Relaxed structures: P3121 GaPO4(10-10) on Pna21 MgSiN2(010)

1 cell of GaPO4(10-10) on 2 of MgSiN2(010), with [1-210] along [001]; the film is strained by +2.7% and −4.6% in the plane and +1.9% along its normal. The learned potential PET-MAD placed the film on the substrate, for up to three pairs of terminations. DFT then relaxed up to 6 Å on each side of the interface, with the rest of the substrate held and the rest of the film rigid, and the same atoms of each slab alone.

The interface (15 Ga, 24 Mg, 48 N, 60 O, 15 P and 24 Si atoms), relaxed in r2SCAN+rVV10:
186
Lattice="4.9739 0 0 0 10.5218 0 0 0 56" pbc="T T F"
N 2.893 2.103 6.556
N 2.893 7.364 6.556
Mg 4.916 2.171 6.713
Mg 4.916 7.432 6.713
N 0.722 0.272 6.952
Si 2.347 0.647 7.049
N 0.722 5.533 6.952
Si 2.347 5.908 7.049
N 3.202 4.99 8.179
N 3.202 10.251 8.179
Mg 2.475 3.116 8.29
Mg 2.475 8.377 8.29
Si 4.932 4.886 8.351
Si 4.932 10.147 8.351
N 0.377 3.203 8.533
N 0.377 8.464 8.533
N 0.383 0.575 9.771
N 0.383 5.836 9.771
Si 4.906 2.266 9.949
Si 4.906 7.527 9.949
Mg 2.491 0.452 10.014
Mg 2.491 5.713 10.014
N 3.179 2.385 10.143
N 3.179 7.646 10.143
N 0.697 2.888 11.377
N 0.697 8.149 11.377
Si 2.422 3 11.572
Mg 4.971 4.82 11.555
Si 2.422 8.261 11.572
Mg 4.971 10.081 11.555
N 2.87 4.688 11.764
N 2.87 9.949 11.764
N 2.87 2.057 12.984
N 2.87 7.318 12.984
Si 2.422 0.37 13.177
Mg 4.971 2.189 13.194
Si 2.422 5.631 13.177
Mg 4.971 7.45 13.194
N 0.694 0.257 13.369
N 0.694 5.518 13.369
N 3.18 5.004 14.602
N 3.18 10.265 14.602
Mg 2.485 3.072 14.777
Si 4.909 4.891 14.794
Mg 2.485 8.333 14.777
Si 4.909 10.152 14.794
N 0.383 3.204 14.987
N 0.383 8.464 14.987
N 0.383 0.573 16.207
N 0.383 5.834 16.207
Mg 2.485 0.441 16.416
Si 4.909 2.261 16.4
Mg 2.485 5.702 16.416
Si 4.909 7.522 16.4
N 3.18 2.373 16.592
N 3.18 7.634 16.592
N 0.694 2.888 17.825
N 0.694 8.148 17.825
Si 2.422 3 18.017
Mg 4.971 4.82 18
Si 2.422 8.261 18.017
Mg 4.971 10.081 18
N 2.87 4.688 18.21
N 2.87 9.949 18.21
N 2.87 2.057 19.43
N 2.87 7.318 19.43
Si 2.426 0.371 19.64
Mg 0.004 2.18 19.639
Si 2.417 5.628 19.618
Mg 4.969 7.453 19.636
N 0.697 0.245 19.816
N 0.688 5.519 19.808
N 3.172 5 21.035
N 3.185 10.294 21.091
Mg 2.486 3.057 21.214
Si 4.898 4.893 21.232
Mg 2.472 8.374 21.181
Si 4.924 10.18 21.276
N 0.393 3.213 21.436
N 0.376 8.475 21.434
N 0.364 5.851 22.619
N 0.441 0.587 22.654
Si 4.912 2.226 22.804
Mg 2.469 5.744 22.838
Si 4.908 7.518 22.817
Mg 2.502 0.42 23.022
N 3.2 2.328 23.022
N 3.172 7.698 23.035
N 0.695 3.023 24.218
Si 2.532 3.252 24.293
N 0.663 7.982 24.291
Si 2.279 8.302 24.322
N 2.935 4.82 24.539
Mg 4.957 5.019 24.542
N 2.828 9.583 25.222
Mg 4.868 9.555 25.308
O 0.148 0.888 25.618
O 2.412 2.187 25.636
P 0.826 2.214 25.688
O 0.379 3.164 26.806
O 0.758 8.78 27.05
Ga 2.313 10.064 27.018
O 1.588 0.891 27.882
O 3.681 9.6 28.21
P 4.876 8.654 28.345
Ga 0.824 2.372 28.495
O 4.342 7.221 28.547
O 4.109 1.87 29.036
O 0.862 8.957 29.499
O 1.388 3.708 29.616
O 1.947 6.067 30.048
Ga 3.657 6.66 30.177
O 2.108 1.215 30.406
P 3.627 1.477 30.421
P 1.173 4.861 30.604
O 4.67 5.257 30.716
Ga 1.078 10.258 30.749
O 4.326 0.236 30.975
O 3.915 2.647 31.362
O 3.582 8.019 31.399
O 1.627 4.488 32.04
O 1.791 9.598 32.256
Ga 2.707 3.13 32.59
P 2.681 8.395 32.591
O 1.79 7.192 32.931
O 1.631 1.771 33.142
O 3.588 8.79 33.756
O 3.701 3.678 34.005
O 4.59 0.976 34.306
O 4.311 6.079 34.342
P 1.076 1.378 34.512
Ga 1.057 6.635 34.494
P 3.559 4.885 34.944
Ga 3.548 10.155 34.961
O 1.827 0.186 35.121
O 2.1 5.291 35.149
O 1.212 2.588 35.446
O 1.101 8 35.698
O 4.114 4.488 36.312
O 4.278 9.598 36.528
Ga 0.22 3.13 36.863
P 0.194 8.395 36.863
O 4.277 7.192 37.203
O 4.118 1.771 37.414
O 1.101 8.79 38.028
O 1.214 3.678 38.277
O 2.103 0.976 38.578
O 1.824 6.079 38.614
P 3.563 1.378 38.784
Ga 3.544 6.635 38.767
P 1.072 4.885 39.216
Ga 1.061 10.155 39.233
O 4.314 0.186 39.393
O 4.587 5.291 39.421
O 3.699 2.588 39.718
O 3.588 8 39.97
O 1.627 4.488 40.585
O 1.791 9.598 40.8
Ga 2.707 3.13 41.135
P 2.681 8.395 41.135
O 1.79 7.192 41.475
O 1.631 1.771 41.687
O 3.588 8.778 42.309
O 3.617 3.776 42.575
O 4.588 1.004 42.863
O 4.277 6.151 42.865
P 1.077 1.391 43.066
Ga 0.989 6.861 43.075
P 3.561 4.971 43.507
Ga 3.575 10.139 43.551
O 1.883 0.26 43.679
O 2.044 5.333 43.847
O 1.208 2.615 43.971
O 1.224 8.212 44.193
O 4.208 4.605 44.852
Ga 0.989 4.018 45.026
O 4.38 9.719 45.082
P 0.396 8.598 45.499
O 4.452 7.31 45.641
O 1.236 8.92 46.647
O 1.446 3.825 46.705
Ga 3.937 6.367 47.043
O 2.193 6.137 47.131
P 1.498 4.913 47.87
O 0.029 5.414 48.064
O 2.152 4.415 49.066

The strained slab of P3121 GaPO4(10-10) alone (15 Ga, 60 O and 15 P atoms), relaxed in r2SCAN+rVV10:
90
Lattice="4.9739 0 0 0 10.5218 0 0 0 38.4" pbc="T T F"
O 1.637 0.695 7.435
O 4.175 0.889 8.14
P 0.617 1.372 8.338
O 0.655 2.92 8.546
Ga 2.696 10.394 8.867
O 1.267 8.977 9.04
O 1.333 1.024 9.797
O 3.956 9.719 10.078
P 0.269 8.857 10.193
Ga 0.891 2.816 10.414
O 4.7 7.419 10.423
O 4.146 2.291 10.879
O 1.534 4.085 11.504
O 1.051 9.19 11.49
O 2.158 6.417 11.957
Ga 3.863 7.057 12.023
O 2.189 1.528 12.195
P 3.705 1.824 12.266
P 1.341 5.253 12.509
Ga 1.179 0.03 12.642
O 4.845 5.64 12.633
O 4.428 0.586 12.777
O 4.007 2.975 13.223
O 3.738 8.375 13.3
O 1.781 4.847 13.937
O 1.945 9.958 14.153
Ga 2.861 3.489 14.488
P 2.835 8.754 14.488
O 1.944 7.552 14.828
O 1.785 2.13 15.039
O 3.743 9.149 15.653
O 3.856 4.037 15.902
O 4.744 1.336 16.203
O 4.465 6.438 16.239
P 1.23 1.737 16.409
Ga 1.211 6.994 16.391
P 3.713 5.244 16.841
Ga 3.702 10.514 16.858
O 1.981 0.545 17.018
O 2.254 5.65 17.046
O 1.367 2.947 17.343
O 1.255 8.359 17.595
O 4.268 4.847 18.209
O 4.432 9.958 18.425
Ga 0.374 3.489 18.76
P 0.348 8.754 18.76
O 4.431 7.552 19.1
O 4.272 2.13 19.311
O 1.256 9.149 19.925
O 1.369 4.037 20.174
O 2.257 1.336 20.475
O 1.978 6.438 20.511
P 3.717 1.737 20.681
Ga 3.698 6.994 20.663
P 1.226 5.244 21.113
Ga 1.215 10.514 21.131
O 4.468 0.545 21.29
O 4.741 5.65 21.318
O 3.853 2.947 21.615
O 3.742 8.359 21.867
O 1.781 4.847 22.482
O 1.945 9.958 22.697
Ga 2.861 3.489 23.032
P 2.835 8.754 23.032
O 1.944 7.552 23.372
O 1.785 2.13 23.584
O 3.742 9.137 24.206
O 3.771 4.135 24.472
O 4.742 1.363 24.76
O 4.431 6.51 24.762
P 1.231 1.75 24.963
Ga 1.143 7.22 24.972
P 3.715 5.33 25.404
Ga 3.729 10.499 25.448
O 2.037 0.619 25.576
O 2.198 5.692 25.744
O 1.362 2.975 25.868
O 1.378 8.571 26.09
O 4.362 4.964 26.749
Ga 1.143 4.377 26.923
O 4.534 10.078 26.979
P 0.55 8.957 27.396
O 4.606 7.669 27.538
O 1.39 9.279 28.544
O 1.6 4.184 28.602
Ga 4.091 6.726 28.94
O 2.347 6.496 29.028
P 1.653 5.272 29.767
O 0.183 5.773 29.961
O 2.306 4.774 30.962

The interface (15 Ga, 24 Mg, 48 N, 60 O, 15 P and 24 Si atoms), relaxed in r2SCAN+rVV10:
186
Lattice="4.9739 0 0 0 10.5218 0 0 0 56" pbc="T T F"
N 0.668 2.891 6.673
N 0.668 8.152 6.673
Mg 4.923 4.757 6.829
Mg 4.923 10.018 6.829
N 2.91 4.677 7.095
N 2.91 9.938 7.095
Si 2.206 3.144 7.153
Si 2.206 8.405 7.153
N 2.884 2.048 8.277
N 2.884 7.309 8.277
Mg 4.939 2.175 8.445
Mg 4.939 7.436 8.445
Si 2.416 0.367 8.462
Si 2.416 5.628 8.462
N 0.69 0.256 8.648
N 0.69 5.516 8.648
N 3.176 5.019 9.901
N 3.176 10.279 9.901
Mg 2.484 3.079 10.1
Si 4.907 4.893 10.081
Mg 2.484 8.339 10.1
Si 4.907 10.154 10.081
N 0.373 3.203 10.274
N 0.373 8.464 10.274
N 0.381 0.576 11.494
N 0.381 5.836 11.494
Mg 2.485 0.441 11.708
Si 4.909 2.261 11.691
Mg 2.485 5.702 11.708
Si 4.909 7.522 11.691
N 3.18 2.373 11.884
N 3.18 7.634 11.884
N 0.694 2.888 13.116
N 0.694 8.148 13.116
Si 2.422 3 13.309
Mg 4.971 4.82 13.292
Si 2.422 8.261 13.309
Mg 4.971 10.081 13.292
N 2.87 4.688 13.501
N 2.87 9.949 13.501
N 2.87 2.057 14.721
N 2.87 7.318 14.721
Si 2.422 0.37 14.914
Mg 4.971 2.189 14.931
Si 2.422 5.631 14.914
Mg 4.971 7.45 14.931
N 0.694 0.257 15.106
N 0.694 5.518 15.106
N 3.18 5.004 16.339
N 3.18 10.265 16.339
Mg 2.485 3.072 16.514
Si 4.909 4.891 16.531
Mg 2.485 8.333 16.514
Si 4.909 10.152 16.531
N 0.383 3.204 16.724
N 0.383 8.464 16.724
N 0.383 0.573 17.944
N 0.383 5.834 17.944
Si 4.909 2.261 18.137
Si 4.909 7.522 18.137
Mg 2.485 0.441 18.153
Mg 2.485 5.702 18.153
N 3.18 2.373 18.329
N 3.18 7.634 18.329
N 0.694 2.888 19.561
N 0.694 8.148 19.561
Si 2.424 3.004 19.744
Mg 0.006 4.831 19.735
Mg 4.956 10.058 19.728
Si 2.423 8.268 19.769
N 2.881 4.693 19.945
N 2.86 9.953 19.94
N 2.856 2.014 21.137
N 2.872 7.388 21.224
Mg 4.968 2.112 21.313
Si 2.457 5.692 21.348
Si 2.398 0.317 21.374
Mg 0.019 7.516 21.43
N 0.73 5.575 21.493
N 0.664 0.159 21.581
N 3.255 5.043 22.731
Mg 2.471 3.146 22.785
N 3.129 10.266 22.825
Si 0.001 4.951 22.919
N 0.438 3.249 23.05
Si 4.847 10.157 23.062
Mg 2.508 8.3 23.3
N 0.255 8.436 23.384
Si 4.66 2.28 24.223
N 0.316 0.735 24.338
N 0.63 5.755 24.306
Mg 2.374 0.786 24.561
N 3.136 2.717 24.698
Mg 2.531 5.107 24.669
Si 4.939 7.263 24.655
N 3.329 6.966 25.203
O 2.553 9.603 25.451
O 0.613 8.073 26.076
P 1.621 9.14 26.509
Ga 3.229 6.776 27.009
O 1.814 5.479 27.379
O 1.024 10.289 27.354
O 2.443 8.421 27.733
O 4.555 6.401 28.268
P 0.79 5.491 28.513
O 0.24 4.082 28.854
Ga 1.67 9.696 29.004
O 0.078 8.89 29.464
O 1.582 5.946 29.768
O 2.181 0.58 30.011
O 2.755 2.962 30.383
Ga 4.465 3.589 30.445
O 2.812 8.471 30.516
P 4.334 8.743 30.787
P 1.96 1.78 30.943
O 0.485 2.176 31.041
Ga 1.679 7.065 31.142
O 4.965 7.606 31.598
O 4.513 10.044 31.561
O 4.346 4.911 31.735
O 2.396 1.393 32.375
O 2.56 6.504 32.591
Ga 3.476 0.036 32.926
P 3.45 5.3 32.926
O 2.559 4.098 33.266
O 2.4 9.198 33.477
O 4.357 5.696 34.091
O 4.47 0.584 34.34
O 0.385 8.404 34.642
O 0.106 2.985 34.677
Ga 1.826 3.541 34.83
P 1.845 8.806 34.847
P 4.328 1.79 35.279
Ga 4.317 7.061 35.297
O 2.869 2.197 35.484
O 2.596 7.614 35.456
O 1.981 10.016 35.781
O 1.87 4.906 36.033
O 4.883 1.393 36.648
O 0.073 6.504 36.863
Ga 0.989 0.036 37.198
P 0.963 5.3 37.198
O 0.072 4.098 37.538
O 4.887 9.198 37.75
O 1.87 5.696 38.363
O 1.984 0.584 38.612
O 2.593 2.985 38.949
O 2.872 8.404 38.914
Ga 4.313 3.541 39.102
P 4.332 8.806 39.12
P 1.841 1.79 39.551
Ga 1.83 7.061 39.569
O 0.109 7.614 39.728
O 0.382 2.197 39.756
O 4.468 10.016 40.054
O 4.357 4.906 40.306
O 2.396 1.393 40.92
O 2.56 6.504 41.135
Ga 3.476 0.036 41.47
P 3.45 5.3 41.471
O 2.559 4.098 41.81
O 2.4 9.198 42.022
O 4.357 5.684 42.644
O 4.386 0.681 42.91
O 0.072 3.057 43.2
O 0.383 8.432 43.198
Ga 1.758 3.767 43.41
P 1.846 8.819 43.401
P 4.33 1.876 43.842
Ga 4.344 7.045 43.886
O 2.652 7.687 44.014
O 2.813 2.239 44.182
O 1.977 10.043 44.306
O 1.992 5.118 44.528
O 0.003 1.511 45.187
Ga 1.758 0.923 45.361
O 0.175 6.625 45.417
P 1.165 5.504 45.835
O 0.247 4.216 45.977
O 2.215 0.731 47.04
O 2.005 5.825 46.982
Ga 4.705 3.272 47.378
O 2.962 3.043 47.466
P 2.267 1.819 48.205
O 0.798 2.32 48.399
O 2.921 1.321 49.401
